Relaxed structures: Fm-3m PbF2(111) on R-3 BaSnF6(11-20)

6 cells of PbF2(111) on 3 of BaSnF6(11-20), with [1-21] along [0001]; the film is strained by +1.4% and +1.4% in the plane and −1.4% along its normal. The learned potential PET-MAD placed the film on the substrate, for up to three pairs of terminations. DFT then relaxed up to 6 Å on each side of the interface, with the rest of the substrate held and the rest of the film rigid, and the same atoms of each slab alone.

The interface (15 Ba, 162 F, 36 Pb and 15 Sn atoms), relaxed in r2SCAN+rVV10:
228
Lattice="3.6585 6.3382 0 -10.9806 6.3382 0 0 0 50.4" pbc="T T F"
F 0.851 2.129 6.574
F -5.25 8.467 6.574
F -0.37 8.467 6.574
F -6.449 3.863 6.882
F -1.569 3.863 6.882
F -7.67 10.201 6.882
F -3.837 4.99 7.561
F 1.042 4.99 7.561
F -5.059 11.329 7.561
Sn -3.077 3.184 7.925
Sn 1.802 3.184 7.925
Sn -4.299 9.522 7.925
Ba -6.084 6.325 8.147
Ba -1.204 6.325 8.147
Ba -7.305 12.664 8.147
F -2.262 1.412 8.363
F -8.363 7.75 8.363
F -3.484 7.75 8.363
F -4.569 2.666 9.133
F 0.311 2.666 9.133
F -5.79 9.004 9.133
F -2.153 4.037 9.485
F -8.254 10.375 9.485
F -3.374 10.375 9.485
F -9.478 5.479 10.244
F -4.598 5.479 10.244
F 0.281 5.479 10.244
F -0.87 0.502 10.665
F -6.971 6.84 10.665
F -2.091 6.84 10.665
F -9.217 8.132 11.316
F -4.337 8.132 11.316
F 0.543 8.132 11.316
Ba -0.621 3.169 11.681
Ba -6.721 9.507 11.681
Ba -1.842 9.507 11.681
Sn -8.54 6.334 11.761
Sn -3.66 6.334 11.761
Sn 1.22 6.334 11.761
F -2.982 4.525 12.161
F 1.898 4.525 12.161
F -4.203 10.863 12.161
F -5.235 5.825 12.833
F -0.356 5.825 12.833
F -6.456 12.163 12.833
F -1.488 0.873 13.248
F -7.589 7.211 13.248
F -2.71 7.211 13.248
F 0.878 2.297 13.904
F -5.223 8.635 13.904
F -0.343 8.635 13.904
F -6.356 3.682 14.319
F -1.476 3.682 14.319
F -7.577 10.02 14.319
F -8.609 4.983 14.991
F -3.729 4.983 14.991
F 1.15 4.983 14.991
Ba 0 0 15.406
Sn -3.05 3.169 15.406
Sn 1.829 3.169 15.406
Ba -6.101 6.338 15.406
Ba -1.221 6.338 15.406
Sn -4.272 9.507 15.406
F -8.472 7.694 15.821
F -3.593 7.694 15.821
F 1.287 7.694 15.821
F 0.255 2.656 16.493
F -5.846 8.994 16.493
F -0.966 8.994 16.493
F -6.979 4.042 16.908
F -2.099 4.042 16.908
F -8.2 10.38 16.908
F -4.613 5.466 17.564
F 0.267 5.466 17.564
F -5.834 11.804 17.564
F -0.866 0.513 17.979
F -6.967 6.851 17.979
F -2.087 6.851 17.979
F -3.119 1.814 18.651
F -9.22 8.152 18.651
F -4.34 8.152 18.651
Sn -3.659 6.342 19.042
Ba -5.483 3.167 19.099
Ba -0.61 3.167 19.088
Sn -8.536 6.348 19.056
Sn 1.212 6.34 19.061
Ba -6.714 9.524 19.069
F -2.986 4.546 19.498
F 1.883 4.536 19.477
F -7.847 4.553 19.481
F -0.379 5.833 20.116
F -6.439 12.166 20.138
F -5.201 5.833 20.159
F -7.582 7.235 20.545
F -2.755 7.189 20.581
F 2.152 7.195 20.567
F 0.946 2.243 21.209
F -0.359 8.532 21.339
F -5.213 8.773 21.268
F -6.336 3.736 21.643
F -7.604 10.101 21.638
F -1.545 3.574 21.694
F 0.938 4.909 22.297
F -8.561 5.124 22.323
F -3.76 4.822 22.568
Sn 1.818 3.193 22.702
Ba -10.901 6.339 22.747
Ba -6.003 6.425 22.695
Sn -3.027 2.987 22.847
Ba -1.397 6.273 22.761
Sn -4.245 9.648 22.761
F -8.285 7.837 23.237
F -3.57 7.827 23.15
F 1.35 7.525 23.27
F 0.316 2.541 23.788
F -5.763 9.178 23.912
F -0.856 8.76 23.996
F -6.95 4.22 24.223
F -8.382 10.601 24.16
F -2.048 3.793 24.347
F -10 6.142 25.146
F -5.27 6.442 25.121
F -2.318 6.388 25.208
Pb -3.961 8.135 26.232
Pb -3.697 4.25 26.449
Pb -7.653 6.446 26.386
Pb -0.205 2.325 26.532
Pb -0.17 6.485 26.519
Pb -7.384 10.612 26.558
F 1.123 4.34 26.903
F -2.597 2.191 27.055
F -6.167 8.198 27.136
F -1.567 4.618 27.211
F -8.958 8.113 27.216
F -1.59 8.292 27.208
F -5.02 10.794 27.223
F 2.965 6.401 27.325
F -3.927 6.324 27.545
F -7.421 6.308 28.737
F -3.908 4.136 28.832
F -0.156 6.392 28.802
F -0.205 2.303 28.89
F -3.867 8.592 28.983
F -7.533 10.55 28.966
Pb 2.275 6.379 29.702
Pb -5.05 6.491 29.719
Pb -8.73 8.516 29.736
Pb -1.452 8.511 29.688
Pb -5.008 10.594 29.706
Pb -1.466 4.263 29.75
F -2.634 2.168 30.538
F -6.294 4.281 30.538
F 1.025 4.281 30.538
F -9.955 6.394 30.538
F -2.635 6.394 30.538
F -6.295 8.506 30.538
F -1.414 4.282 32.256
F -5.074 6.394 32.256
F 2.245 6.394 32.256
F -8.735 8.507 32.256
F -1.415 8.507 32.256
F -5.075 10.62 32.256
Pb -2.632 2.168 33.074
Pb -6.292 4.281 33.074
Pb 1.028 4.281 33.074
Pb -9.952 6.393 33.074
Pb -2.633 6.393 33.074
Pb -6.293 8.506 33.074
F -0.194 2.168 33.891
F -3.855 4.281 33.891
F -7.515 6.394 33.891
F -0.195 6.394 33.891
F -3.855 8.506 33.891
F -7.516 10.619 33.891
F -2.634 2.169 35.609
F -6.294 4.282 35.609
F 1.026 4.282 35.609
F -9.954 6.394 35.609
F -2.635 6.394 35.609
F -6.295 8.507 35.609
Pb -0.192 2.168 36.427
Pb -3.852 4.281 36.427
Pb -7.512 6.393 36.427
Pb -0.193 6.393 36.427
Pb -3.853 8.506 36.427
Pb -7.513 10.619 36.427
F -1.415 4.281 37.245
F -5.075 6.394 37.245
F 2.245 6.394 37.245
F -8.735 8.506 37.245
F -1.416 8.506 37.245
F -5.076 10.619 37.245
F -0.194 2.169 38.963
F -3.854 4.282 38.963
F -7.514 6.394 38.963
F -0.195 6.394 38.963
F -3.855 8.507 38.963
F -7.515 10.62 38.963
Pb -1.416 4.284 39.803
Pb -5.076 6.397 39.803
Pb 2.244 6.397 39.803
Pb -8.736 8.51 39.803
Pb -1.416 8.51 39.803
Pb -5.077 10.623 39.803
F -2.634 2.169 40.711
F -6.294 4.282 40.711
F 1.026 4.282 40.711
F -9.954 6.394 40.711
F -2.634 6.394 40.711
F -6.295 8.507 40.711
F -1.418 4.279 42.236
F -5.078 6.392 42.236
F 2.242 6.392 42.236
F -8.738 8.505 42.236
F -1.419 8.505 42.236
F -5.079 10.617 42.236
Pb -2.636 2.173 43.136
Pb -6.296 4.286 43.136
Pb 1.023 4.286 43.136
Pb -9.957 6.399 43.136
Pb -2.637 6.399 43.136
Pb -6.297 8.511 43.136
F -0.199 2.165 43.723
F -3.859 4.278 43.723
F -7.52 6.391 43.723
F -0.2 6.391 43.723
F -3.86 8.504 43.723
F -7.52 10.616 43.723

The strained slab of Fm-3m PbF2(111) alone (72 F and 36 Pb atoms), relaxed in r2SCAN+rVV10:
108
Lattice="3.6585 6.3382 0 -10.9806 6.3382 0 0 0 32" pbc="T T F"
F -2.632 2.18 7.073
F -6.294 4.294 7.071
F 1.024 4.279 7.075
F -9.95 6.402 7.074
F -2.636 6.403 7.084
F -6.294 8.509 7.079
Pb -3.857 4.291 7.649
Pb -0.196 6.397 7.642
Pb -3.857 8.514 7.649
Pb -7.513 10.622 7.644
Pb -0.195 2.169 7.656
Pb -7.516 6.402 7.651
F -1.415 4.287 8.527
F -5.074 6.401 8.53
F 2.246 6.397 8.525
F -8.733 8.514 8.529
F -1.41 8.513 8.524
F -5.071 10.629 8.533
F -0.197 6.393 10.046
F -0.194 2.171 10.058
F -3.854 4.286 10.052
F -7.514 6.405 10.062
F -3.852 8.519 10.054
F -7.51 10.626 10.055
Pb -1.415 4.286 10.96
Pb -5.066 6.402 10.959
Pb 2.238 6.398 10.956
Pb -8.738 8.518 10.959
Pb -1.414 8.505 10.956
Pb -5.073 10.621 10.96
F -2.633 2.172 11.786
F -6.293 4.285 11.786
F 1.026 4.285 11.786
F -9.954 6.398 11.786
F -2.634 6.398 11.786
F -6.294 8.51 11.786
F -1.413 4.285 13.504
F -5.074 6.398 13.504
F 2.246 6.398 13.504
F -8.734 8.511 13.504
F -1.414 8.511 13.504
F -5.074 10.624 13.504
Pb -2.631 2.172 14.322
Pb -6.291 4.285 14.322
Pb 1.028 4.285 14.322
Pb -9.951 6.397 14.322
Pb -2.632 6.397 14.322
Pb -6.292 8.51 14.322
F -0.193 2.172 15.14
F -3.854 4.285 15.14
F -7.514 6.398 15.14
F -0.194 6.398 15.14
F -3.854 8.51 15.14
F -7.515 10.623 15.14
F -2.633 2.173 16.858
F -6.293 4.285 16.858
F 1.026 4.285 16.858
F -9.953 6.398 16.858
F -2.634 6.398 16.858
F -6.294 8.511 16.858
Pb -0.191 2.172 17.676
Pb -3.851 4.285 17.676
Pb -7.511 6.397 17.676
Pb -0.192 6.397 17.676
Pb -3.852 8.51 17.676
Pb -7.512 10.623 17.676
F -1.414 4.285 18.493
F -5.074 6.398 18.493
F 2.246 6.398 18.493
F -8.734 8.51 18.493
F -1.415 8.51 18.493
F -5.075 10.623 18.493
F -0.193 2.173 20.212
F -3.853 4.285 20.212
F -7.513 6.398 20.212
F -0.194 6.398 20.212
F -3.854 8.511 20.212
F -7.514 10.624 20.212
Pb -1.415 4.288 21.052
Pb -5.075 6.401 21.052
Pb 2.245 6.401 21.052
Pb -8.735 8.514 21.052
Pb -1.416 8.514 21.052
Pb -5.076 10.626 21.052
F -2.633 2.173 21.959
F -6.293 4.285 21.959
F 1.027 4.285 21.959
F -9.953 6.398 21.959
F -2.634 6.398 21.959
F -6.294 8.511 21.959
F -1.417 4.283 23.485
F -5.077 6.396 23.485
F 2.243 6.396 23.485
F -8.737 8.508 23.485
F -1.418 8.508 23.485
F -5.078 10.621 23.485
Pb -2.635 2.177 24.384
Pb -6.295 4.29 24.384
Pb 1.024 4.29 24.384
Pb -9.956 6.402 24.384
Pb -2.636 6.402 24.384
Pb -6.296 8.515 24.384
F -0.198 2.169 24.971
F -3.858 4.282 24.971
F -7.519 6.395 24.971
F -0.199 6.395 24.971
F -3.859 8.508 24.971
F -7.519 10.62 24.971
